Relaxed structures: Pca21 Bi2MoO6(120) on R-3 MgPdF6(01-12)

1 cell of Bi2MoO6(120) on 4 of MgPdF6(01-12), with [001] along [01-1-1]; the film is strained by −0.5% and −3.0% in the plane and +1.1% along its normal. The learned potential PET-MAD placed the film on the substrate, for up to three pairs of terminations. DFT then relaxed up to 6 Å on each side of the interface, with the rest of the substrate held and the rest of the film rigid, and the same atoms of each slab alone.

The interface (32 Bi, 144 F, 24 Mg, 16 Mo, 96 O and 24 Pd atoms), relaxed in r2SCAN+rVV10:
336
Lattice="0 5.3086 0 -19.436 0 0 0 0 56" pbc="T T F"
F -15.264 2.333 6.886
F -10.405 2.333 6.886
F -5.546 2.333 6.886
F -0.687 2.333 6.886
F -18.558 0.51 8.068
F -13.699 0.51 8.068
F -8.84 0.51 8.068
F -3.981 0.51 8.068
F -17.884 3.158 8.071
F -13.025 3.158 8.071
F -8.166 3.158 8.071
F -3.307 3.158 8.071
Pd -19.428 2.142 8.602
Pd -14.569 2.142 8.602
Pd -9.71 2.142 8.602
Pd -4.851 2.142 8.602
Mg -17.086 4.762 8.819
Mg -12.227 4.762 8.819
Mg -7.368 4.762 8.819
Mg -2.509 4.762 8.819
F -16.113 1.123 9.11
F -11.254 1.123 9.11
F -6.395 1.123 9.11
F -1.536 1.123 9.11
F -15.412 3.791 9.119
F -10.553 3.791 9.119
F -5.694 3.791 9.119
F -0.835 3.791 9.119
F -18.715 1.931 10.421
F -13.856 1.931 10.421
F -8.997 1.931 10.421
F -4.138 1.931 10.421
F -17.806 4.591 10.588
F -12.947 4.591 10.588
F -8.088 4.591 10.588
F -3.229 4.591 10.588
F -15.477 0.047 11.724
F -10.618 0.047 11.724
F -5.759 0.047 11.724
F -0.9 0.047 11.724
F -16.195 2.742 11.748
F -11.336 2.742 11.748
F -6.477 2.742 11.748
F -1.618 2.742 11.748
Mg -19.432 1.725 12.265
Mg -14.573 1.725 12.265
Mg -9.714 1.725 12.265
Mg -4.855 1.725 12.265
Pd -17.015 4.377 12.319
Pd -12.156 4.377 12.319
Pd -7.297 4.377 12.319
Pd -2.438 4.377 12.319
F -17.827 0.714 12.844
F -12.968 0.714 12.844
F -8.109 0.714 12.844
F -3.25 0.714 12.844
F -18.562 3.404 12.858
F -13.704 3.404 12.858
F -8.845 3.404 12.858
F -3.986 3.404 12.858
F -15.313 1.514 14.129
F -10.454 1.514 14.129
F -5.595 1.514 14.129
F -0.736 1.514 14.129
F -16.271 4.155 14.064
F -11.412 4.155 14.064
F -6.553 4.155 14.064
F -1.694 4.155 14.064
F -17.88 2.265 15.335
F -13.021 2.265 15.335
F -8.162 2.265 15.335
F -3.303 2.265 15.335
F -18.616 4.954 15.349
F -13.757 4.954 15.349
F -8.898 4.954 15.349
F -4.039 4.954 15.349
Pd -14.577 1.292 15.883
Pd -9.718 1.292 15.883
Pd -4.859 1.292 15.883
Pd 0 1.292 15.883
Mg -17.006 3.946 15.883
Mg -12.148 3.946 15.883
Mg -7.288 3.946 15.883
Mg -2.429 3.946 15.883
F -16.133 0.319 16.431
F -11.274 0.319 16.431
F -6.415 0.319 16.431
F -1.556 0.319 16.431
F -15.397 2.938 16.417
F -10.538 2.938 16.417
F -5.679 2.938 16.417
F -0.82 2.938 16.417
F -18.7 1.07 17.637
F -13.841 1.07 17.637
F -8.982 1.07 17.637
F -4.123 1.07 17.637
F -17.742 3.737 17.701
F -12.883 3.737 17.701
F -8.024 3.737 17.701
F -3.165 3.737 17.701
F -16.186 1.869 18.921
F -11.327 1.869 18.921
F -6.468 1.869 18.921
F -1.609 1.869 18.921
F -15.45 4.488 18.907
F -10.592 4.488 18.907
F -5.732 4.488 18.907
F -0.874 4.488 18.907
Mg -14.577 0.861 19.455
Mg -9.718 0.861 19.455
Mg -4.859 0.861 19.455
Mg 0 0.861 19.455
Pd -17.006 3.515 19.455
Pd -12.148 3.515 19.455
Pd -7.288 3.515 19.455
Pd -2.429 3.515 19.455
F -18.562 2.543 20.003
F -13.704 2.543 20.003
F -8.845 2.543 20.003
F -3.986 2.543 20.003
F -17.827 5.162 19.989
F -12.968 5.162 19.989
F -8.109 5.162 19.989
F -3.25 5.162 19.989
F -16.271 3.293 21.209
F -11.412 3.293 21.209
F -6.553 3.293 21.209
F -1.694 3.293 21.209
F -15.313 0.653 21.273
F -10.454 0.653 21.273
F -5.595 0.653 21.273
F -0.736 0.653 21.273
F -17.88 1.403 22.48
F -13.021 1.403 22.48
F -8.162 1.403 22.48
F -3.303 1.403 22.48
F -18.616 4.093 22.494
F -13.757 4.093 22.494
F -8.898 4.093 22.494
F -4.039 4.093 22.494
Pd -19.423 0.431 23.007
Pd -14.573 0.427 23.029
Pd -9.706 0.432 23.015
Pd -4.851 0.429 23.018
Mg -12.143 3.086 23.04
Mg -16.998 3.083 23.066
Mg -7.299 3.079 23.082
Mg -2.44 3.082 23.075
F -15.39 2.065 23.581
F -10.506 2.076 23.559
F -5.671 2.062 23.579
F -0.812 2.062 23.573
F -16.125 4.77 23.588
F -11.245 4.77 23.593
F -6.385 4.759 23.605
F -1.519 4.758 23.607
F -18.62 0.221 24.723
F -8.886 0.222 24.732
F -13.86 0.172 24.778
F -4.076 0.207 24.754
F -17.76 2.897 24.895
F -12.794 2.86 24.855
F -3.173 2.884 24.91
F -7.959 2.875 24.962
F -16.243 1.035 26.146
F -10.455 3.628 26.146
F -6.452 0.929 26.225
F -1.653 0.921 26.177
F -11.204 0.987 26.156
F -15.569 3.635 26.186
F -0.916 3.586 26.218
F -5.722 3.601 26.262
Mg -19.426 5.266 26.409
Mg -9.586 5.296 26.502
Mg -4.784 5.263 26.524
Pd -12.044 2.657 26.629
Mg -14.561 5.295 26.632
Pd -17.104 2.641 26.712
Pd -2.477 2.58 26.723
Pd -7.284 2.59 26.77
F -13.619 1.684 27.032
F -12.883 4.293 27.123
F -18.673 1.588 27.224
F -8.827 1.566 27.337
F -4.021 1.567 27.279
F -3.311 4.223 27.319
F -18.009 4.261 27.297
F -8.158 4.227 27.381
F -1.759 2.3 28.443
F -11.287 2.503 28.361
F -6.605 2.321 28.505
F -16.533 2.434 28.494
O -15.004 5.301 28.525
O -13.755 2.252 29.53
Mo -14.39 0.729 30
Bi -18.505 1.097 30.103
O -5.896 4.764 30.517
Bi -8.486 3.062 30.588
O -12.959 0.029 30.844
O -0.839 2.072 30.755
O -15.284 4.035 30.791
O -10.124 1.808 31.022
O -10.143 4.383 30.959
O -0.292 4.872 31.092
O -15.659 1.297 31.217
O -17.784 2.672 31.239
Bi -11.954 3.153 31.229
Bi -2.27 0.504 31.278
O -4.791 1.787 31.472
Mo -5.968 0.538 31.847
O -7.582 1.42 31.939
Mo -16.023 3.147 32.051
O -7.593 4.081 32.526
Bi -0.147 3.342 32.63
Bi -10.06 0.449 32.721
O -16.922 4.501 32.851
O -2.199 4.311 32.974
O -2.166 1.628 33.108
O -11.909 1.647 33.182
O -14.648 2.933 33.221
O -11.879 4.295 33.187
O -5.235 5.14 33.355
O -17.026 1.904 33.568
O -19.175 0.1 33.71
Bi -13.664 0.385 33.692
O -9.449 2.636 33.728
Bi -3.907 3.058 33.664
Mo -7.814 3.215 34.111
Mo -17.461 0.452 34.427
O -6.309 2.298 34.413
Bi -1.714 0.5 34.928
Bi -11.547 3.067 34.983
O -15.79 0.001 35.091
O -7.908 4.484 35.317
O -0.914 2.599 35.434
O -17.892 3.859 35.446
O -10.47 5.306 35.352
O -3.681 1.627 35.454
O -3.656 4.244 35.546
O -13.326 4.324 35.47
O -13.382 1.663 35.552
Bi -15.139 3.105 35.844
Bi -5.429 0.39 35.853
O -18.152 1.208 35.876
O -8.475 1.82 35.951
Mo -18.981 3.097 36.602
Mo -9.322 0.455 36.697
O -0.346 4.478 37.348
Bi -13.16 0.47 37.449
Bi -3.433 3.061 37.426
O -10.145 3.893 37.443
O -5.196 1.583 37.737
O -14.901 4.308 37.742
O -10.431 1.231 37.838
O -14.951 1.667 37.814
O -5.241 4.248 37.798
O -0.744 1.828 37.947
O -7.994 5.295 37.91
O -17.76 2.736 37.953
O -2.73 5.279 38.175
Bi -16.791 0.46 38.311
O -12.48 2.728 38.268
Bi -7.061 3.045 38.301
Mo -10.786 3.107 38.906
Mo -1.131 0.449 38.985
O -18.866 0.079 39.627
Bi -4.851 0.408 39.577
Bi -14.559 3.129 39.574
O -9.163 2.613 39.671
O -13.568 0.054 39.921
O -3.928 2.605 39.99
O -1.497 3.87 40.02
O -11.118 4.466 39.98
O -6.664 1.596 40.077
O -16.433 1.663 40.137
O -6.708 4.244 40.131
O -16.388 4.324 40.071
Bi -8.481 0.39 40.438
Bi -18.19 3.105 40.429
O -1.767 1.208 40.46
O -11.527 1.82 40.535
Mo -2.596 3.097 41.187
Mo -12.373 0.455 41.281
O -3.397 4.478 41.933
Bi -16.212 0.47 42.033
Bi -6.484 3.061 42.011
O -13.196 3.893 42.027
O -8.247 1.583 42.322
O -17.952 4.308 42.326
O -13.482 1.231 42.423
O -18.002 1.667 42.399
O -8.292 4.248 42.383
O -3.795 1.828 42.532
O -1.375 2.736 42.538
O -11.045 5.295 42.495
Bi -0.341 0.415 42.926
O -15.507 2.65 42.945
Bi -10.211 3.081 42.883
O -5.688 5.14 43.155
Mo -13.84 3.132 43.5
Mo -4.081 0.527 43.673
O -2.422 0.048 44.148
Bi -7.998 0.365 44.158
O -12.14 2.714 44.161
Bi -17.663 3.05 44.203
O -14.236 4.574 44.418
O -16.525 0.487 44.473
O -6.887 2.562 44.612
O -9.776 1.604 44.747
O -19.42 4.32 44.688
O -9.801 4.255 44.738
O -19.427 1.672 44.757
Bi -11.749 0.38 45.091
Bi -1.838 3.125 45.06
O -4.426 1.474 45.184
O -14.236 1.959 45.419
O -4.357 4.186 45.437
Mo -5.896 3.29 45.948
Mo -15.475 0.472 45.953
Bi -9.853 2.931 46.499
O -16.548 4.16 46.499
O -6.937 4.59 46.469
Bi -0.02 0.544 46.746
O -11.607 4.121 46.749
O -1.923 1.686 46.833
O -1.873 4.417 46.825
O -11.489 1.577 46.861
O -14.1 4.992 46.923
O -16.322 1.498 47.028
Bi -3.537 0.374 47.079
Bi -13.332 2.93 47.242
O -5.652 2.349 47.379
O -18.752 2.516 47.627
Mo -17.311 3.509 48.097
O -18.04 4.946 48.744
O -16.185 2.96 49.257

The strained slab of Pca21 Bi2MoO6(120) alone (32 Bi, 16 Mo and 96 O atoms), relaxed in r2SCAN+rVV10:
144
Lattice="0 5.3086 0 -19.436 0 0 0 0 34.56" pbc="T T F"
O -14.645 0.004 6.859
O -13.394 2.21 7.865
Mo -14.204 0.741 8.325
Bi -18.647 1.1 8.477
O -0.968 2.052 9.048
O -6.023 4.771 8.985
O -15.405 4.121 9.117
Bi -8.436 3.025 9.179
O -15.59 1.404 9.412
O -12.946 5.247 9.379
O -10.065 1.752 9.526
O -10.07 4.32 9.497
O -17.825 2.581 9.634
O -0.245 4.887 9.588
Bi -2.267 0.451 9.813
Bi -11.943 3.113 9.771
O -4.824 1.773 9.871
Mo -5.956 0.521 10.343
Mo -15.983 3.106 10.359
O -7.548 1.418 10.598
Bi -0.01 3.371 11.143
O -7.532 4.049 11.067
Bi -9.991 0.417 11.247
O -17.005 4.333 11.3
O -14.571 2.997 11.479
O -2.108 4.276 11.512
O -2.099 1.577 11.599
O -11.843 1.617 11.688
O -11.817 4.261 11.711
O -5.111 5.131 11.783
O -16.894 1.762 11.946
Bi -13.584 0.307 12.123
Bi -3.826 3.007 12.148
O -19.135 0.047 12.214
O -9.416 2.607 12.223
Mo -7.765 3.144 12.633
Mo -17.381 0.381 12.882
O -6.227 2.288 12.967
Bi -1.641 0.442 13.431
Bi -11.484 3.007 13.497
O -15.723 5.22 13.529
O -7.864 4.429 13.817
O -10.415 5.264 13.833
O -3.613 1.579 13.925
O -0.837 2.559 13.893
O -17.81 3.801 13.908
O -13.271 4.266 13.928
O -13.307 1.611 14.013
O -3.582 4.191 14.007
Bi -5.354 0.338 14.314
O -18.077 1.156 14.336
Bi -15.064 3.053 14.305
O -8.4 1.768 14.412
Mo -18.906 3.045 15.063
Mo -9.247 0.403 15.158
O -0.271 4.426 15.809
Bi -13.085 0.418 15.91
Bi -3.358 3.008 15.887
O -10.07 3.84 15.904
O -5.121 1.531 16.198
O -14.826 4.255 16.203
O -10.356 1.179 16.299
O -14.876 1.614 16.275
O -5.166 4.196 16.259
O -0.669 1.775 16.408
O -17.685 2.684 16.414
O -7.919 5.243 16.371
O -2.655 5.227 16.635
O -12.405 2.675 16.729
Bi -16.716 0.408 16.772
Bi -6.987 2.993 16.762
Mo -1.057 0.397 17.446
Mo -10.711 3.055 17.367
Bi -4.777 0.356 18.038
Bi -14.484 3.077 18.035
O -18.792 0.027 18.087
O -9.088 2.561 18.132
O -13.493 0.002 18.382
O -11.043 4.414 18.441
O -6.59 1.544 18.538
O -3.853 2.553 18.451
O -1.422 3.818 18.481
O -16.313 4.271 18.532
O -16.358 1.611 18.598
O -6.633 4.191 18.592
Bi -8.406 0.338 18.899
O -1.692 1.156 18.921
Bi -18.116 3.053 18.89
O -11.452 1.768 18.996
Mo -2.521 3.045 19.648
Mo -12.299 0.403 19.742
O -3.323 4.426 20.394
Bi -16.137 0.418 20.494
Bi -6.409 3.008 20.472
O -13.121 3.84 20.488
O -8.173 1.531 20.783
O -8.218 4.196 20.844
O -17.877 4.255 20.787
O -13.407 1.179 20.884
O -17.927 1.614 20.86
O -3.72 1.775 20.993
O -1.3 2.684 20.999
O -10.97 5.243 20.956
Bi -10.136 3.029 21.344
Bi -0.266 0.363 21.387
O -15.432 2.598 21.406
O -5.614 5.088 21.616
Mo -13.765 3.08 21.961
Mo -4.006 0.475 22.134
Bi -7.923 0.313 22.619
O -12.066 2.662 22.622
O -2.348 5.304 22.609
Bi -17.588 2.997 22.664
O -16.45 0.435 22.934
O -14.161 4.522 22.879
O -6.812 2.51 23.073
O -19.345 4.268 23.149
O -19.352 1.62 23.218
O -9.701 1.552 23.208
O -9.726 4.202 23.199
Bi -1.763 3.073 23.521
Bi -11.674 0.328 23.552
O -4.351 1.421 23.644
O -14.162 1.907 23.88
O -4.283 4.134 23.898
Mo -15.4 0.419 24.414
Mo -5.822 3.238 24.409
O -6.862 4.538 24.93
Bi -9.779 2.879 24.96
O -16.473 4.107 24.96
Bi -19.382 0.491 25.207
O -11.532 4.069 25.21
O -11.415 1.524 25.322
O -1.849 1.634 25.294
O -1.798 4.364 25.286
O -14.025 4.94 25.384
Bi -3.462 0.322 25.54
O -16.247 1.446 25.489
Bi -13.257 2.878 25.703
O -5.578 2.296 25.84
O -18.677 2.463 26.088
Mo -17.237 3.457 26.558
O -17.966 4.894 27.205
O -16.11 2.908 27.718

The interface (32 Bi, 144 F, 24 Mg, 16 Mo, 96 O and 24 Pd atoms), relaxed in r2SCAN+rVV10:
336
Lattice="0 5.3086 0 -19.436 0 0 0 0 56" pbc="T T F"
F -15.264 2.333 6.833
F -10.405 2.333 6.833
F -5.546 2.333 6.833
F -0.687 2.333 6.833
F -18.558 0.51 8.016
F -13.699 0.51 8.016
F -8.84 0.51 8.016
F -3.981 0.51 8.016
F -17.884 3.158 8.019
F -13.025 3.158 8.019
F -8.166 3.158 8.019
F -3.307 3.158 8.019
Pd -19.428 2.142 8.549
Pd -14.569 2.142 8.549
Pd -9.71 2.142 8.549
Pd -4.851 2.142 8.549
Mg -17.086 4.762 8.767
Mg -12.227 4.762 8.767
Mg -7.368 4.762 8.767
Mg -2.509 4.762 8.767
F -16.113 1.123 9.058
F -11.254 1.123 9.058
F -6.395 1.123 9.058
F -1.536 1.123 9.058
F -15.412 3.791 9.066
F -10.553 3.791 9.066
F -5.694 3.791 9.066
F -0.835 3.791 9.066
F -18.715 1.931 10.368
F -13.856 1.931 10.368
F -8.997 1.931 10.368
F -4.138 1.931 10.368
F -17.806 4.591 10.536
F -12.947 4.591 10.536
F -8.088 4.591 10.536
F -3.229 4.591 10.536
F -15.477 0.047 11.672
F -10.618 0.047 11.672
F -5.759 0.047 11.672
F -0.9 0.047 11.672
F -16.195 2.742 11.695
F -11.336 2.742 11.695
F -6.477 2.742 11.695
F -1.618 2.742 11.695
Mg -19.432 1.725 12.213
Mg -14.573 1.725 12.213
Mg -9.714 1.725 12.213
Mg -4.855 1.725 12.213
Pd -17.015 4.377 12.267
Pd -12.156 4.377 12.267
Pd -7.297 4.377 12.267
Pd -2.438 4.377 12.267
F -17.827 0.714 12.792
F -12.968 0.714 12.792
F -8.109 0.714 12.792
F -3.25 0.714 12.792
F -18.562 3.404 12.806
F -13.704 3.404 12.806
F -8.845 3.404 12.806
F -3.986 3.404 12.806
F -16.271 4.155 14.012
F -11.412 4.155 14.012
F -6.553 4.155 14.012
F -1.694 4.155 14.012
F -15.313 1.514 14.076
F -10.454 1.514 14.076
F -5.595 1.514 14.076
F -0.736 1.514 14.076
F -17.88 2.265 15.282
F -13.021 2.265 15.282
F -8.162 2.265 15.282
F -3.303 2.265 15.282
F -18.616 4.954 15.296
F -13.757 4.954 15.296
F -8.898 4.954 15.296
F -4.039 4.954 15.296
Pd -14.577 1.292 15.83
Pd -9.718 1.292 15.83
Pd -4.859 1.292 15.83
Pd 0 1.292 15.83
Mg -17.006 3.946 15.83
Mg -12.148 3.946 15.83
Mg -7.288 3.946 15.83
Mg -2.429 3.946 15.83
F -16.133 0.319 16.378
F -11.274 0.319 16.378
F -6.415 0.319 16.378
F -1.556 0.319 16.378
F -15.397 2.938 16.364
F -10.538 2.938 16.364
F -5.679 2.938 16.364
F -0.82 2.938 16.364
F -18.7 1.07 17.584
F -13.841 1.07 17.584
F -8.982 1.07 17.584
F -4.123 1.07 17.584
F -17.742 3.737 17.648
F -12.883 3.737 17.648
F -8.024 3.737 17.648
F -3.165 3.737 17.648
F -16.186 1.869 18.869
F -11.327 1.869 18.869
F -6.468 1.869 18.869
F -1.609 1.869 18.869
F -15.45 4.488 18.855
F -10.592 4.488 18.855
F -5.732 4.488 18.855
F -0.874 4.488 18.855
Mg -14.577 0.861 19.403
Mg -9.718 0.861 19.403
Mg -4.859 0.861 19.403
Mg 0 0.861 19.403
Pd -17.006 3.515 19.403
Pd -12.148 3.515 19.403
Pd -7.288 3.515 19.403
Pd -2.429 3.515 19.403
F -17.827 5.162 19.936
F -12.968 5.162 19.936
F -8.109 5.162 19.936
F -3.25 5.162 19.936
F -18.562 2.543 19.951
F -13.704 2.543 19.951
F -8.845 2.543 19.951
F -3.986 2.543 19.951
F -15.313 0.653 21.221
F -10.454 0.653 21.221
F -5.595 0.653 21.221
F -0.736 0.653 21.221
F -16.271 3.293 21.157
F -11.412 3.293 21.157
F -6.553 3.293 21.157
F -1.694 3.293 21.157
F -17.88 1.403 22.427
F -13.021 1.403 22.427
F -8.162 1.403 22.427
F -3.303 1.403 22.427
F -18.616 4.093 22.441
F -13.757 4.093 22.441
F -8.898 4.093 22.441
F -4.039 4.093 22.441
Pd -19.426 0.431 22.954
Pd -14.576 0.427 22.98
Pd -9.711 0.43 22.963
Pd -4.857 0.428 22.971
Mg -17.002 3.084 22.988
Mg -12.156 3.081 22.999
Mg -7.303 3.077 23.045
Mg -2.438 3.083 23.017
F -15.394 2.073 23.508
F -10.521 2.069 23.521
F -5.676 2.061 23.543
F -0.822 2.06 23.527
F -16.14 4.773 23.505
F -11.252 4.764 23.545
F -6.393 4.756 23.569
F -1.519 4.753 23.567
F -18.612 0.222 24.664
F -13.872 0.177 24.741
F -8.912 0.21 24.691
F -4.105 0.206 24.721
F -12.869 2.804 24.82
F -17.851 2.881 24.782
F -7.981 2.856 24.917
F -3.147 2.912 24.88
F -16.219 0.952 25.885
F -15.493 3.605 25.9
F -1.644 0.937 26.137
F -10.602 3.648 26.074
F -11.31 0.985 26.15
F -6.537 0.946 26.29
F -5.814 3.615 26.312
F -0.906 3.613 26.301
Mg -19.399 0 26.355
Mg -9.67 5.305 26.429
Pd -17.019 2.587 26.492
Mg -4.85 5.267 26.481
Pd -12.154 2.651 26.607
Mg -14.671 5.28 26.634
Pd -2.517 2.586 26.688
Pd -7.391 2.613 26.772
F -13.685 1.626 27.106
F -17.902 4.242 27.099
F -12.991 4.304 27.081
F -18.57 1.548 27.212
F -4.095 1.587 27.165
F -8.956 1.599 27.251
F -8.283 4.25 27.313
F -3.368 4.233 27.266
F -16.113 2.232 28.127
F -1.905 2.219 28.442
F -11.385 2.59 28.371
O -15.544 4.942 28.46
F -6.839 2.422 28.555
O -13.916 3.024 29.362
Bi -19.391 3.539 29.443
Mo -15.489 3.713 29.7
O -17.354 3.345 30.043
O -4.194 3.067 30.512
Bi -11.862 3.425 30.605
O -12.865 0.298 30.896
O -0.275 2.167 30.917
O -10.075 4.677 30.922
O -15.391 1.854 31.018
O -10.089 2.075 30.953
O -0.275 4.848 31.037
Bi -8.382 3.367 31.22
O -15.221 4.561 31.25
Bi -17.976 0.907 31.37
O -5.474 5.204 31.662
Mo -14.17 0.993 31.958
Mo -4.472 3.774 32.027
O -13.182 2.444 32.505
Bi -10.243 0.777 32.676
O -3.278 1.901 32.781
O -2.995 4.475 32.835
Bi -0.583 3.636 32.853
O -8.379 1.994 32.988
O -8.396 4.644 33.043
O -18.092 2.111 33.157
O -5.668 2.946 33.177
O -18.08 4.791 33.175
O -15.235 0.644 33.404
O -12.861 5.043 33.426
O -10.882 3.154 33.516
O -1.037 0.538 33.679
Bi -6.538 0.82 33.651
Bi -16.272 3.532 33.695
Mo -2.782 0.947 34.13
Mo -12.483 3.589 34.332
O -4.45 0.341 34.768
O -14.158 3.096 34.928
Bi -8.786 3.527 34.91
Bi -18.487 0.914 34.979
O -2.473 2.221 35.341
O 0.002 3.143 35.313
O -9.634 0.349 35.383
O -12.057 1.654 35.371
O -6.932 4.659 35.432
O -6.89 2.02 35.497
O -16.629 2.113 35.45
O -16.601 4.748 35.503
Bi -14.844 0.882 35.795
Bi -5.117 3.475 35.804
O -11.831 4.293 35.826
O -2.071 4.905 35.901
Mo -11.002 0.873 36.553
Mo -1.225 3.54 36.648
O -10.201 2.254 37.299
Bi -7.114 0.837 37.377
O -0.402 1.669 37.393
Bi -16.823 3.555 37.4
O -5.306 2.024 37.749
O -15.082 2.084 37.692
O -5.351 4.668 37.688
O -0.116 4.316 37.789
O -15.032 4.751 37.765
O -12.223 0.512 37.904
O -2.553 3.071 37.861
O -9.803 4.912 37.898
O -7.817 3.055 38.125
O -17.503 0.504 38.219
Bi -3.485 0.822 38.252
Bi -13.192 3.545 38.262
Mo -19.197 0.884 38.857
Mo -9.415 3.534 38.936
Bi -15.424 0.905 39.524
Bi -5.695 3.493 39.527
O -1.383 0.389 39.622
O -11.116 3.164 39.577
O -6.619 0.381 39.941
O -18.865 2.242 39.931
O -16.415 3.139 39.871
O -9.05 1.646 39.971
O -13.595 2.1 40.022
O -3.882 4.681 40.027
O -3.839 2.02 40.081
O -13.55 4.748 40.087
Bi -11.792 0.882 40.379
Bi -2.066 3.475 40.389
O -8.78 4.293 40.411
O -18.456 4.905 40.486
Mo -7.951 0.873 41.137
Mo -17.609 3.54 41.232
O -7.149 2.254 41.883
Bi -4.063 0.837 41.961
O -16.786 1.669 41.978
Bi -13.771 3.555 41.984
O -2.254 2.024 42.334
O -12.031 2.084 42.277
O -2.299 4.668 42.273
O -11.981 4.751 42.349
O -18.938 3.071 42.445
O -16.501 4.316 42.373
O -9.171 0.512 42.489
O -6.752 4.912 42.482
Bi -0.445 0.843 42.828
Bi -10.092 3.561 42.808
O -14.463 0.395 42.927
O -4.764 3.034 42.947
Mo -16.156 0.918 43.447
Mo -6.401 3.593 43.65
Bi -12.338 0.851 44.072
O -8.168 3.167 44.12
Bi -2.686 3.496 44.148
O -17.764 0.462 44.178
O -15.715 2.334 44.388
O -10.538 2.154 44.539
O -13.378 3.465 44.547
O -3.506 0.353 44.629
O -10.507 4.81 44.633
O -0.72 2.019 44.716
O -0.762 4.678 44.706
Bi -8.684 0.962 44.909
O -6.184 1.819 44.905
Bi -18.321 3.424 44.997
O -5.887 4.525 44.998
O -15.642 5.005 45.469
Mo -4.732 1.136 45.788
Mo -14.499 3.587 45.967
O -3.785 2.55 46.226
Bi -0.714 0.702 46.447
Bi -10.79 3.498 46.44
O -13.211 1.863 46.591
O -18.36 1.904 46.747
O -18.493 4.647 46.797
O -9.4 1.831 46.862
O -15.725 2.654 46.944
O -8.941 4.483 47.023
O -13.571 4.514 47.106
O -5.069 0.375 47.275
Bi -16.724 0.661 47.268
Mo -12.792 1.177 48.23
O -11.319 5.263 48.271
Bi -9.305 0.549 48.473
O -11.893 2.473 48.936
O -14.177 0.913 49.193

The strained slab of Pca21 Bi2MoO6(120) alone (32 Bi, 16 Mo and 96 O atoms), relaxed in r2SCAN+rVV10:
144
Lattice="0 5.3086 0 -19.436 0 0 0 0 34.56" pbc="T T F"
O -14.425 3.494 6.933
O -16.672 5.02 7.463
Bi -19.192 3.165 7.737
O -17.206 2.544 8.082
Mo -15.68 3.719 8.056
O -4.097 2.984 8.952
O -14.945 1.776 9.082
O -0.186 1.776 9.153
O -19.243 4.439 9.344
O -10.003 2.049 9.422
Bi -11.759 3.442 9.406
O -9.993 4.654 9.394
O -15.062 4.401 9.631
O -12.583 0.241 9.727
Bi -17.806 0.768 9.774
Bi -8.31 3.329 9.783
O -5.416 5.158 9.971
Mo -14.181 0.928 10.403
Mo -4.477 3.742 10.427
Bi -10.245 0.717 11.137
O -13.43 2.383 11.179
O -3.356 1.828 11.267
Bi -0.519 3.545 11.297
O -3.053 4.417 11.345
O -8.428 2.001 11.534
O -8.45 4.629 11.536
O -15.515 0.724 11.639
O -18.154 2.095 11.581
O -5.744 2.971 11.56
O -11.198 3.366 11.594
O -18.132 4.73 11.703
O -1.065 0.462 12.087
Bi -6.502 0.808 12.071
O -13.24 5.036 12.109
Bi -16.338 3.454 12.167
Mo -2.814 0.879 12.593
Mo -12.654 3.565 12.831
O -4.471 0.32 13.3
Bi -18.552 0.86 13.41
Bi -8.734 3.473 13.409
O -14.248 3.049 13.566
O -12.017 1.664 13.745
O -0.049 3.142 13.702
O -2.456 2.17 13.783
O -9.655 0.314 13.864
O -6.919 1.99 13.931
O -16.688 2.067 13.893
O -6.967 4.614 13.903
O -16.63 4.718 13.937
Bi -14.872 0.852 14.229
Bi -5.146 3.445 14.239
O -11.859 4.263 14.261
O -2.1 4.875 14.336
Mo -11.03 0.843 14.987
Mo -1.253 3.51 15.082
O -10.229 2.224 15.733
Bi -7.143 0.807 15.811
O -0.43 1.639 15.828
Bi -16.851 3.525 15.834
O -15.111 2.054 16.127
O -5.379 4.638 16.122
O -5.334 1.994 16.183
O -0.144 4.286 16.223
O -15.06 4.721 16.2
O -12.251 0.482 16.338
O -2.581 3.041 16.295
O -9.831 4.882 16.332
O -7.845 3.025 16.56
O -17.531 0.474 16.653
Bi -3.514 0.792 16.686
Bi -13.22 3.515 16.696
Mo -19.225 0.854 17.291
Mo -9.444 3.504 17.37
Bi -15.452 0.875 17.959
O -11.145 3.134 18.012
Bi -5.723 3.463 17.962
O -1.412 0.359 18.056
O -16.443 3.109 18.306
O -6.647 0.351 18.375
O -9.078 1.616 18.405
O -18.893 2.212 18.365
O -3.868 1.99 18.516
O -13.623 2.07 18.456
O -13.578 4.718 18.522
O -3.911 4.651 18.462
Bi -11.821 0.852 18.814
Bi -2.095 3.445 18.823
O -8.808 4.263 18.845
O -18.485 4.875 18.92
Mo -7.979 0.843 19.572
Mo -17.638 3.51 19.666
O -7.178 2.224 20.318
Bi -4.091 0.807 20.396
O -16.815 1.639 20.412
Bi -13.799 3.525 20.419
O -12.059 2.054 20.711
O -2.328 4.638 20.707
O -2.283 1.994 20.768
O -16.529 4.286 20.808
O -12.009 4.721 20.784
O -9.2 0.482 20.923
O -18.966 3.041 20.88
O -6.78 4.882 20.917
Bi -10.12 3.531 21.242
Bi -0.473 0.813 21.262
O -14.491 0.365 21.361
O -4.792 3.004 21.382
Mo -16.184 0.887 21.881
Mo -6.429 3.563 22.085
Bi -12.367 0.821 22.506
O -17.792 0.432 22.613
O -8.197 3.136 22.555
Bi -2.714 3.466 22.582
O -15.743 2.304 22.823
O -10.566 2.124 22.974
O -13.406 3.435 22.982
O -3.534 0.323 23.063
O -0.791 4.648 23.14
O -10.535 4.78 23.068
O -0.749 1.989 23.151
Bi -8.712 0.932 23.343
O -6.212 1.789 23.339
Bi -18.349 3.393 23.432
O -5.915 4.495 23.432
O -15.671 4.975 23.904
Mo -4.761 1.105 24.223
Mo -14.527 3.557 24.401
O -3.813 2.52 24.661
Bi -0.743 0.671 24.882
Bi -10.819 3.468 24.874
O -13.24 1.833 25.026
O -18.388 1.874 25.182
O -18.521 4.617 25.232
O -9.428 1.801 25.296
O -15.753 2.624 25.378
O -13.599 4.484 25.541
O -8.969 4.453 25.457
O -5.097 0.345 25.709
Bi -16.752 0.631 25.703
Mo -12.82 1.147 26.664
O -11.348 5.233 26.705
Bi -9.333 0.519 26.907
O -11.921 2.443 27.37
O -14.206 0.883 27.628
